Computed properties of Li3Y2ScS3Te3 (P31m)

This crystal was modelled from LiLuSTe (P3m1; itself a constructed crystal) by replacing Lu by Y, then replacing 33.3% of the Y by Sc in an ordered pattern.

How was it computed?
Structure relaxed by r2SCAN in our DFT code. Also run on that structure: the hybrid HSE06 (our DFT code). Relaxed separately: PBEsol (our DFT code).

Computing times, on virtual CPUs of a shared AMD EPYC server
Method | k-points | One run
r2SCAN (our DFT code) | 4×4×4 | 52 s on 1 CPU
PBEsol (our DFT code) | 4×4×4 | 36 s on 1 CPU
MS2 (GPAW) | 4×4×4 | not given
HSE06 (our DFT code) | 2×2×2 | 46 s on 1 CPU
DD-r2SCANH (our DFT code) | 2×2×2 | 56 s on 1 CPU
One run is the wall time to compute the 12-atom cell from scratch, at fixed geometry with those k-points, plus any analysis of its bands, orbitals and charges, which differs between methods. One run of DD-r2SCANH (our DFT code) leaves out the run for its permittivity.

Spin-orbit coupling is left out of the properties listed below, though the crystal holds Te. The formation energy's elemental references include the S8 molecule.

Where are the atoms?
{"space_group": "P31m (No. 157)", "abc_angstrom": [7.19, 7.19, 6.901], "angles": [90, 90, 120], "sites": [["Li", "3c", 0, 0.3346, 0.0004], ["S", "3c", 0, 0.3168, 0.3463], ["Te", "3c", 0, 0.6731, 0.7993], ["Sc", "1a", 0, 0, 0.5249], ["Y", "2b", 0.3333, 0.6667, 0.5182]]}

What does the calculation predict?
Property | r2SCAN | HSE06 | PBEsol
Band gap (eV) | 1.80 | 2.28 | 1.34
Formation energy (eV/atom) | −1.766 | n/a | −1.531
Volume per atom (Å³) | 25.75 | n/a | 24.91
Mean static permittivity | 12.5 | n/a | 13.5
Bulk modulus (GPa) | n/a | n/a | 42
Harmonic-mean hole mass (m_e) | 0.39 | n/a | 0.34

In r2SCAN the gap is indirect; the valence edge is mainly Te p; the conduction edge is mainly Sc d and Y d.

What is known of its stability?
At 0 K, r2SCAN finds no imaginary vibration at the zone centre. Its r2SCAN energy of mixing from LiYSTe and LiScSTe in the P3m1 structure is +5 meV/atom.